Relaxed crystal structures

ZnGeO3 (R-3), relaxed in PBE0:
{"group": "R-3", "cell": {"a": 4.961, "c": 13.893}, "sites": [["Zn", "6c", 0, 0, 0.1323], ["Ge", "6c", 0, 0, 0.3434], ["O", "18f", 0.0147, 0.377, 0.9243]]}
